Computed properties of Ta3Fe2Au (P4/mmm)

Ta3Fe2Au was derived from Zr3Fe2Au (P4/mmm; itself a constructed crystal) by replacing Zr by Ta.

Method
PBEsol: plane-wave DFT (our DFT code), gave the structure
HSE06: hybrid DFT (our DFT code), relaxed for itself
PET-OMat-S: machine-learned potential, relaxed for itself
r2SCAN: meta-GGA DFT (VASP), at the PBEsol geometry

Computing times, on virtual CPUs of a shared AMD EPYC server
Method | k-points | One run
PBEsol (our DFT code) | 12×12×4 | 34 s on 1 CPU
r2SCAN (VASP) | 12×12×4 | not given
HSE06 (our DFT code) | 10×10×3 | 35 s on 4 CPUs
PET-OMat-S | n/a | under 1 s on 1 CPU
One run is the wall time to compute the 6-atom cell from scratch, at fixed geometry with those k-points, plus any analysis of its bands, orbitals and charges, which differs between methods.

The properties listed below are for a state with no moment on Fe. HSE06 tends to make a metal's bands too wide and its moments too large, so a GGA is often nearer to measurement. The density of states is a broadened average over interpolated bands, and can be 20% or more from the value at the Fermi level itself. A review of the runs doubts the volume per atom, density of states and formation energy from HSE06 (our DFT code), as a missing or small moment may come from starting with too little spin, or none.

Structure
data_Ta3Fe2Au
_symmetry_space_group_name_H-M 'P4/mmm'
_symmetry_Int_Tables_number 123
_cell_length_a 2.892
_cell_length_b 2.892
_cell_length_c 10.658
_cell_angle_alpha 90
_cell_angle_beta 90
_cell_angle_gamma 90
loop_
_atom_site_label
_atom_site_fract_x
_atom_site_fract_y
_atom_site_fract_z
Fe1 0.5 0.5 0.14
Ta1 0 0 0
Ta2 0 0 0.3033
Au1 0.5 0.5 0.5

Properties
Formation energy (eV/atom): PBEsol gives −0.124, HSE06 gives 0.268, PET-OMat-S gives −0.098
Volume per atom (Å³): PBEsol gives 14.85, HSE06 gives 15.12, PET-OMat-S gives 15.36
Bulk modulus (GPa): PBEsol gives 235, PET-OMat-S gives 206
Density of states at E_F (states/eV per atom): PBEsol gives 0.93, HSE06 gives 0.42, r2SCAN gives 0.77
Shear modulus (GPa): PBEsol gives 80, PET-OMat-S gives 66
Debye temperature from elasticity (K): PBEsol gives 306, PET-OMat-S gives 279

It has no band gap in PBEsol, and the states at the Fermi level are mainly Ta d and Fe d. It has none in HSE06 either. The force field EAM has no result, as it relaxes the crystal to another structure.

Stability
At 0 K, PBEsol finds no imaginary vibration at the zone centre.